Relaxed structures from a DFT study of Ga on Hf's site in HfZrO4 (P21)

They can include metastable forms and reference structures, such as a clean host or a free molecule. Learned potentials proposed many of the starting structures, and made any amorphous part.

A periodic cell (GaHf15O64Zr16, charge -3), relaxed in DD-RSH-CAM:
96
Lattice="-0.0046 0 10.5321 10.0993 0 5.2652 -0.0023 10.1551 5.266" pbc="T T T"
O 2.314 0.891 2.043
Zr 1.17 2.511 2.45
Zr 3.863 0.007 2.807
O 2.846 3.311 3.39
O 5.222 1.278 3.835
O 0.232 1.253 3.878
O 0.189 6.3 3.851
O 0.151 3.793 4.088
O 2.898 0.73 4.622
O 7.856 0.739 4.564
O 2.867 5.781 4.564
Hf 3.862 2.528 5.1
Hf 1.185 5.048 5.441
O 2.191 3.253 5.977
O 7.263 3.281 5.978
O 2.239 8.069 6.067
O 4.867 6.324 6.449
O 4.863 1.271 6.469
O 9.677 1.433 6.705
O 4.888 3.796 6.711
O 2.155 0.716 7.212
O 7.17 0.668 7.197
O 2.132 5.68 7.236
O 7.232 5.807 7.187
Zr 1.166 2.526 7.736
Zr 6.258 2.516 7.725
Zr 1.159 7.605 7.699
Zr 6.204 7.611 7.734
Zr 8.948 0.005 8.027
Zr 3.871 0.019 8.088
Zr 3.847 5.054 8.073
Zr 8.919 5.075 8.073
O 2.862 3.273 8.62
O 7.907 3.286 8.618
O 7.795 8.367 8.649
O 2.825 8.385 8.652
O 5.352 1.285 9.103
O 0.141 6.35 9.117
O 5.197 6.349 9.095
O 0.165 8.894 9.32
O 0.176 3.828 9.364
O 5.22 3.823 9.354
O 5.195 8.878 9.35
O 3.074 0.805 9.748
O 7.931 0.74 9.811
O 2.839 5.839 9.82
O 7.889 5.831 9.813
Hf 3.873 2.525 10.366
Hf 8.931 2.511 10.365
Hf 3.847 7.615 10.367
Hf 8.936 7.627 10.366
Hf 6.238 0.003 10.678
Hf 1.164 5.096 10.719
Hf 6.237 5.074 10.708
Hf 6.213 10.122 10.713
Hf 1.181 10.15 10.681
O 7.266 3.297 11.246
O 7.219 8.337 11.241
O 2.23 3.337 11.257
O 2.183 8.356 11.263
O 4.925 1.287 11.716
O 9.947 1.263 11.665
O 4.869 6.336 11.709
O 9.913 6.29 11.711
O 4.918 3.817 12.001
O 9.917 3.783 11.976
O 9.789 8.75 12.027
O 4.862 8.863 11.956
O 7.244 0.759 12.422
O 2.184 5.834 12.46
O 7.24 5.817 12.451
Zr 6.244 2.533 13.008
Zr 6.226 7.616 12.994
Zr 1.14 7.651 13.005
Zr 3.837 5.057 13.332
Zr 8.911 5.066 13.343
O 7.863 3.336 13.902
O 7.855 8.342 13.917
O 2.846 8.351 13.9
O 10.028 1.411 14.171
O 5.212 6.332 14.35
O 0.045 8.775 14.413
O 5.212 3.804 14.628
O 5.223 8.892 14.594
O 7.883 5.837 15.093
Hf 8.937 2.478 15.636
Hf 3.861 7.586 15.614
Hf 8.906 7.638 15.609
Ga 1.311 10.121 15.88
Hf 6.234 5.052 15.968
O 7.239 8.37 16.529
O 9.906 6.388 17.005
O 9.897 8.907 17.147
O 9.964 3.889 17.228
O 4.866 8.893 17.22
Zr 8.902 10.125 18.57
